Relaxed surfaces of SnMg22Te24 (P1)

Miller indices refer to the conventional cell with roughly a = 27.2 Å, b = 7.8 Å, c = 7.8 Å, alpha = 109.0°, beta = 90.0°, gamma = 90.0°. A slab's termination, or an adsorbate's site, needn't be the most stable one. Unless it was free, the lattice is the bulk crystal's, which may come from another functional.

A (100) slab (22 Mg, 1 Sn and 24 Te atoms), relaxed in r2SCAN+rVV10 with the first 32 atoms held:
47
Lattice="7.8485 0 0 2.6057 7.4058 0 0 0 39.6606" pbc="T T F"
Mg 7.843 0.054 11.846
Te 5.215 0.966 11.873
Mg 5.237 3.746 11.878
Te 2.613 4.675 11.91
Mg 3.918 0.043 14.137
Te 1.29 0.963 14.166
Mg 9.145 3.746 14.16
Te 6.523 4.668 14.19
Mg 7.835 0.04 16.432
Mg 5.212 3.737 16.439
Te 5.207 0.956 16.459
Te 2.59 4.663 16.47
Mg 3.902 0.031 18.72
Mg 9.128 3.735 18.724
Te 6.504 4.655 18.749
Te 1.275 0.953 18.755
Mg 7.819 0.03 21.019
Te 5.191 0.944 21.04
Mg 5.193 3.725 21
Te 2.572 4.653 21.036
Mg 3.886 0.013 23.299
Te 1.261 0.945 23.346
Mg 9.109 3.73 23.29
Te 6.485 4.641 23.308
Mg 7.776 0.008 25.584
Te 5.16 0.936 25.619
Mg 5.198 3.722 25.578
Te 2.564 4.636 25.599
Te 1.303 0.969 27.903
Mg 9.081 3.824 27.884
Te 6.449 4.622 27.884
Mg 6.608 7.386 27.957
Te 5.114 0.893 7.118
Te 2.499 4.596 7.14
Mg 4.89 3.505 7.809
Mg 10.11 7.215 7.795
Mg 3.97 0.079 9.501
Mg 1.365 3.795 9.534
Te 1.334 1 9.604
Te 6.567 4.693 9.624
Te 2.618 4.698 30.171
Sn 7.759 0.13 30.262
Te 5.087 0.87 30.396
Mg 5.372 3.748 30.408
Mg 8.603 3.516 32.047
Te 1.706 0.927 32.116
Te 6.399 4.771 32.617
